Relaxed crystal structures

HfSi2O3N2 (Pbam), relaxed in r2SCAN:
{"group": "Pbam", "cell": {"a": 7.676, "b": 8.224, "c": 3.009}, "sites": [["Hf", "2a", 0, 0, 0], ["Si", "4h", 0.1293, 0.3451, 0.5], ["O", "4h", 0.3315, 0.4312, 0.5], ["O", "2d", 0, 0.5, 0.5], ["N", "4g", 0.1109, 0.2424, 0]]}

HfSi2O3N2 (Cm), relaxed in r2SCAN:
{"group": "Cm", "cell": {"a": 5.491, "b": 15.027, "c": 4.905, "beta": 89.59}, "sites": [["Hf", "2a", 0.5, 0, 0.48], ["Hf", "2a", 0.058, 0, 1.0335], ["Si", "4b", 0.2606, 0.2061, 0.3562], ["Si", "4b", 0.9646, 0.2083, 0.8583], ["N", "4b", 0.2387, 0.2327, 0.6966], ["N", "4b", 0.9962, 0.2386, 0.1975], ["O", "4b", 0.2932, 0.0974, 0.3162], ["O", "4b", 0.9159, 0.1027, 0.8412], ["O", "2a", 0.8299, 0, 0.35], ["O", "2a", 0.3977, 0, 0.8536]]}

Mn2AlHfSiN5 (P21), relaxed in r2SCAN:
{"group": "P2_1", "cell": {"a": 5.526, "b": 5.227, "c": 8.632, "beta": 108.73}, "sites": [["Al", "2a", 0.5275, 0, 0.9004], ["Mn", "2a", 0.1278, -0.0016, 0.0899], ["Hf", "2a", 0.7473, -0.0059, 0.3013], ["Mn", "2a", 0.3433, -0.0068, 0.5023], ["Si", "2a", 0.9234, -0.0012, 0.7079], ["N", "2a", 0.837, 0.8953, 0.8731], ["N", "2a", 0.4871, 0.8602, 0.0915], ["N", "2a", 0.0795, 0.8334, 0.2996], ["N", "2a", 0.7103, 0.8848, 0.5235], ["N", "2a", 0.2362, 0.8938, 0.7191]]}

Mn2AlHf2N5 (R3m), relaxed in r2SCAN:
{"group": "R3m", "cell": {"a": 3.211, "c": 40.009}, "sites": [["Hf", "3a", 0, 0, 0.3594], ["Hf", "3a", 0, 0, 0.4952], ["Mn", "3a", 0, 0, 0.0877], ["Mn", "3a", 0, 0, 0.2235], ["Al", "3a", 0, 0, 0.9537], ["N", "3a", 0, 0, 0.0014], ["N", "3a", 0, 0, 0.727], ["N", "3a", 0, 0, 0.137], ["N", "3a", 0, 0, 0.8627], ["N", "3a", 0, 0, 0.2744]]}

Mn2Al2HfON4 (R-3m), relaxed in r2SCAN:
{"group": "R-3m", "cell": {"a": 3.153, "c": 38.949}, "sites": [["Hf", "3a", 0, 0, 0], ["Al", "6c", 0, 0, 0.4088], ["Mn", "6c", 0, 0, 0.1994], ["N", "6c", 0, 0, 0.363], ["N", "6c", 0, 0, 0.0959], ["O", "3b", 0, 0, 0.5]]}

Mn2Al2HfON4 (R3m), relaxed in r2SCAN:
{"group": "R3m", "cell": {"a": 3.176, "c": 39.781}, "sites": [["Hf", "3a", 0, 0, 0.3588], ["Mn", "3a", 0, 0, 0.0879], ["Mn", "3a", 0, 0, 0.2208], ["Al", "3a", 0, 0, 0.8187], ["Al", "3a", 0, 0, 0.9522], ["N", "3a", 0, 0, 0.0001], ["N", "3a", 0, 0, 0.7267], ["N", "3a", 0, 0, 0.1392], ["N", "3a", 0, 0, 0.2723], ["O", "3a", 0, 0, 0.8642]]}

HfTa2ON4 (Cmcm), relaxed in r2SCAN:
{"group": "Cmcm", "cell": {"a": 3.834, "b": 10.419, "c": 10.683}, "sites": [["Ta", "8f", 0, 0.1321, 0.0481], ["Hf", "4c", 0, 0.8063, 0.25], ["O", "4c", 0, 0.2358, 0.25], ["N", "8f", 0, 0.0434, 0.6145], ["N", "8f", 0, 0.3073, 0.5742]]}
